Relaxed structures: P21/c MoO2(010) on P42/mnm TiO2(100)

1 cell of MoO2(010) on 2 of TiO2(100), with [101] along [01-1]; the film is strained by +5.0% and −4.1% in the plane and −0.9% along its normal. The learned potential PET-MAD placed the film on the substrate, for up to three pairs of terminations. DFT then relaxed up to 6 Å on each side of the interface, with the rest of the substrate held and the rest of the film rigid, and the same atoms of each slab alone.

The interface (10 Mo, 52 O and 16 Ti atoms), relaxed in r2SCAN+rVV10:
78
Lattice="2.9574 4.5875 0 -2.9574 4.5875 0 0 0 44.8" pbc="T T F"
O -0.002 1.715 7.223
O -0.002 6.302 7.223
Ti -1.482 6.798 8.198
Ti 1.475 6.798 8.198
O 0.003 3.413 8.98
O 0.003 8 8.98
O -1.478 5.592 9.567
O 1.48 5.592 9.567
Ti -0.01 4.555 10.44
Ti -0.01 9.142 10.44
O -1.479 3.74 11.335
O 1.478 3.74 11.335
O 0.001 1.45 11.849
O 0.001 6.037 11.849
Ti -1.479 2.294 12.754
Ti 1.479 2.294 12.754
O 0 3.192 13.651
O 0 7.779 13.651
O -1.479 5.485 14.149
O 1.479 5.485 14.149
Ti 0 0 15.047
Ti 0 4.588 15.047
O -1.479 3.689 15.945
O 1.479 3.689 15.945
O 0 1.396 16.443
O 0 5.983 16.443
Ti -1.479 2.294 17.341
Ti 1.479 2.294 17.341
O 0 3.192 18.239
O 0 7.779 18.239
O -1.479 5.485 18.737
O 1.479 5.485 18.737
Ti 0 0 19.635
Ti 0 4.588 19.635
O -1.481 3.688 20.536
O 1.484 3.701 20.555
O 0.021 1.412 20.991
O -0.013 5.972 21.026
Ti 1.454 2.267 21.92
Ti 1.438 6.917 21.92
O -0.012 3.167 22.832
O 0.017 7.657 22.915
O 1.584 5.406 23.186
O -1.549 5.417 23.29
Ti 0.091 4.727 23.927
Ti -2.891 4.561 24.43
O 1.33 3.89 25.206
O 0.025 6.115 25.444
O -0.17 1.379 25.509
O -1.368 3.843 25.458
Mo 0.235 4.593 26.726
Mo 1.455 6.676 26.653
O 0.172 2.841 27.706
O 1.787 5.129 27.842
O -1.143 5.122 27.965
O 0.164 7.446 28.038
Mo -1.546 6.718 29.039
Mo -2.711 4.582 29.115
O 1.51 3.862 30.103
O -0.152 1.592 30.193
O -0.156 6.185 30.386
O -1.446 3.872 30.484
Mo 0.272 4.581 31.429
Mo 1.432 6.715 31.513
O 0.197 2.835 32.486
O 1.858 5.107 32.565
O -1.088 5.096 32.828
O 0.191 7.403 32.917
Mo -1.527 6.713 33.811
Mo -2.714 4.592 33.882
O 1.497 3.872 34.936
O -0.161 1.594 35.001
O -0.205 6.224 35.343
O -1.545 3.939 35.384
Mo 0.248 4.516 36.166
Mo 1.531 6.725 36.256
O -0.252 3.123 37.406
O 0.948 5.537 37.619

The strained slab of P21/c MoO2(010) alone (10 Mo and 20 O atoms), relaxed in r2SCAN+rVV10:
30
Lattice="2.9574 4.5875 0 -2.9574 4.5875 0 0 0 25.6" pbc="T T F"
O -0.883 3.535 6.775
O 0.674 5.833 6.754
Mo -1.396 2.235 8.118
Mo 0.188 4.492 8.057
O 0.448 2.672 8.754
O 1.984 5.057 8.832
O -1.02 5.07 9.316
O 0.294 7.439 9.363
Mo -1.456 6.702 10.4
Mo -2.661 4.612 10.453
O 1.507 3.921 11.324
O -0.161 1.645 11.433
O -0.159 6.225 11.737
O -1.441 3.908 11.81
Mo 0.3 4.6 12.754
Mo 1.461 6.734 12.838
O 0.225 2.854 13.811
O 1.887 5.126 13.89
O -1.06 5.115 14.153
O 0.22 7.422 14.243
Mo -1.498 6.732 15.136
Mo -2.686 4.611 15.208
O -0.132 1.613 16.327
O 1.526 3.891 16.261
O -1.517 3.958 16.709
O -0.177 6.243 16.668
Mo 0.277 4.534 17.491
Mo 1.559 6.744 17.581
O -0.224 3.142 18.731
O 0.976 5.556 18.944
